Relaxed structures from a DFT study of H2O adsorbed on bare GaN(10-10)

They can include metastable forms and reference structures, such as a clean host or a free molecule. Learned potentials proposed many of the starting structures, and made any amorphous part.

A slab (Ga48H2N48O), relaxed in r2SCAN+rVV10 with the first 48 atoms held:
99
Lattice="10.8451 0 0 -4.9375 9.0948 0 0 0 26" pbc="T T F"
N 8.517 0.959 5
N 0.464 2.475 5
N 3.256 3.991 5
N 6.048 5.507 5
N -2.005 7.022 5
N 0.787 8.538 5
Ga 1.319 0.9 5.248
Ga 4.111 2.416 5.248
Ga 6.903 3.932 5.249
Ga -1.15 5.448 5.248
Ga 1.642 6.963 5.248
Ga 4.434 8.479 5.248
Ga 6.825 0.746 5.797
Ga -1.228 2.262 5.797
Ga 1.564 3.777 5.797
Ga 4.356 5.293 5.797
Ga -3.697 6.809 5.797
Ga -0.904 8.325 5.797
N 3.105 0.939 5.881
N 5.897 2.455 5.882
N -2.155 3.97 5.882
N 0.637 5.486 5.881
N 3.429 7.002 5.881
N -4.624 8.518 5.881
N 7.118 0.207 7.729
N -0.935 1.723 7.729
N 1.857 3.238 7.729
N 4.649 4.754 7.729
N -3.404 6.27 7.729
N -0.612 7.786 7.729
Ga -0.011 0.02 7.779
Ga 2.781 1.536 7.779
Ga 5.574 3.052 7.779
Ga -2.48 4.567 7.779
Ga 0.313 6.083 7.779
Ga 3.105 7.599 7.779
N 1.699 0.199 8.649
Ga 8.215 1.515 8.622
N 4.491 1.715 8.649
Ga 0.163 3.03 8.622
N 7.283 3.232 8.65
Ga 2.955 4.546 8.622
N -0.769 4.747 8.649
Ga 5.747 6.062 8.622
N 2.023 6.262 8.649
Ga -2.306 7.577 8.622
N 4.815 7.778 8.649
Ga 0.486 9.093 8.622
Ga 1.394 0.763 10.506
N 8.523 0.959 10.48
Ga 4.182 2.285 10.496
N 0.474 2.48 10.48
Ga 6.977 3.794 10.507
N 3.257 3.99 10.47
Ga -1.071 5.299 10.51
N 6.038 5.501 10.48
Ga 1.723 6.815 10.507
N -2.008 7.016 10.481
Ga 4.516 8.332 10.51
N 0.789 8.535 10.479
Ga 6.816 0.772 11.336
Ga -1.234 2.297 11.347
Ga 7.122 6.834 11.347
Ga -0.921 8.347 11.336
N 3.107 0.965 11.409
N 5.875 2.467 11.409
Ga 1.564 3.824 11.378
N 8.671 3.991 11.402
Ga 4.318 5.319 11.378
N 0.62 5.516 11.393
N 3.414 7.033 11.393
N -4.632 8.545 11.402
N 7.141 0.18 13.239
N -0.915 1.696 13.245
N 1.878 3.237 13.226
N 4.639 4.736 13.226
N 7.453 6.239 13.245
N -0.602 7.752 13.239
Ga 2.726 1.523 13.28
Ga 5.614 3.091 13.28
Ga -2.454 4.537 13.339
Ga 0.367 6.029 13.33
Ga 3.12 7.524 13.33
Ga 5.908 9.077 13.339
Ga 5.393 0.055 13.868
Ga 8.149 1.661 13.867
Ga 0.109 3.176 13.874
Ga 5.654 6.186 13.874
Ga -2.393 7.714 13.867
N 1.706 0.201 14.134
N 4.504 1.692 14.118
N 7.279 3.226 14.134
N -0.765 4.744 14.126
N 2.02 6.268 14.146
N 4.814 7.773 14.125
Ga 2.91 4.628 14.21
H 4.323 2.027 15.071
O 3.378 3.762 15.76
H 3.124 4.241 16.552

A slab (Ga48H2N48O), relaxed in r2SCAN+rVV10 with the first 48 atoms held:
99
Lattice="10.8451 0 0 -4.9375 9.0948 0 0 0 26" pbc="T T F"
N 8.517 0.959 5
N 0.464 2.475 5
N 3.256 3.991 5
N 6.048 5.507 5
N -2.005 7.022 5
N 0.787 8.538 5
Ga 1.319 0.9 5.248
Ga 4.111 2.416 5.248
Ga 6.903 3.932 5.249
Ga -1.15 5.448 5.248
Ga 1.642 6.963 5.248
Ga 4.434 8.479 5.248
Ga 6.825 0.746 5.797
Ga -1.228 2.262 5.797
Ga 1.564 3.777 5.797
Ga 4.356 5.293 5.797
Ga -3.697 6.809 5.797
Ga -0.904 8.325 5.797
N 3.105 0.939 5.881
N 5.897 2.455 5.882
N -2.155 3.97 5.882
N 0.637 5.486 5.881
N 3.429 7.002 5.881
N -4.624 8.518 5.881
N 7.118 0.207 7.729
N -0.935 1.723 7.729
N 1.857 3.238 7.729
N 4.649 4.754 7.729
N -3.404 6.27 7.729
N -0.612 7.786 7.729
Ga -0.011 0.02 7.779
Ga 2.781 1.536 7.779
Ga 5.574 3.052 7.779
Ga -2.48 4.567 7.779
Ga 0.313 6.083 7.779
Ga 3.105 7.599 7.779
N 1.699 0.199 8.649
Ga 8.215 1.515 8.622
N 4.491 1.715 8.649
Ga 0.163 3.03 8.622
N 7.283 3.232 8.65
Ga 2.955 4.546 8.622
N -0.769 4.747 8.649
Ga 5.747 6.062 8.622
N 2.023 6.262 8.649
Ga -2.306 7.577 8.622
N 4.815 7.778 8.649
Ga 0.486 9.093 8.622
Ga 1.397 0.752 10.51
N 8.507 0.954 10.48
Ga 4.191 2.268 10.507
N 0.461 2.47 10.481
Ga 6.984 3.786 10.511
N 3.257 3.989 10.48
Ga -1.075 5.311 10.506
N 6.054 5.507 10.481
Ga 1.713 6.832 10.496
N -1.995 7.027 10.48
Ga 4.508 8.342 10.506
N 0.788 8.537 10.47
Ga 9.591 2.287 11.347
Ga 1.547 3.8 11.336
Ga 4.347 5.32 11.336
Ga -3.703 6.845 11.348
Ga 6.787 0.772 11.378
N 3.088 0.969 11.393
N 5.882 2.486 11.393
N -2.163 3.998 11.403
N 0.638 5.513 11.41
N 3.406 7.015 11.41
Ga -0.906 8.371 11.378
N 6.202 8.54 11.403
N 7.107 0.189 13.226
N 9.921 1.693 13.245
N 1.866 3.206 13.24
N 4.671 4.729 13.24
N -3.385 6.244 13.246
N -0.591 7.785 13.225
Ga 2.835 1.483 13.33
Ga 5.588 2.978 13.331
Ga 8.376 4.531 13.339
Ga 0.257 6.072 13.28
Ga 3.145 7.639 13.281
Ga -4.924 9.085 13.339
Ga 8.122 1.64 13.874
Ga 0.075 3.167 13.867
Ga 2.924 4.603 13.869
Ga 5.679 6.21 13.867
Ga -2.361 7.724 13.874
N 1.703 0.198 14.126
N 4.488 1.722 14.146
N 7.283 3.227 14.126
N -0.763 4.749 14.134
N 2.035 6.24 14.119
N 4.809 7.775 14.134
Ga 5.378 0.082 14.209
H 1.852 6.576 15.071
O 0.905 8.312 15.76
H 0.651 8.79 16.552
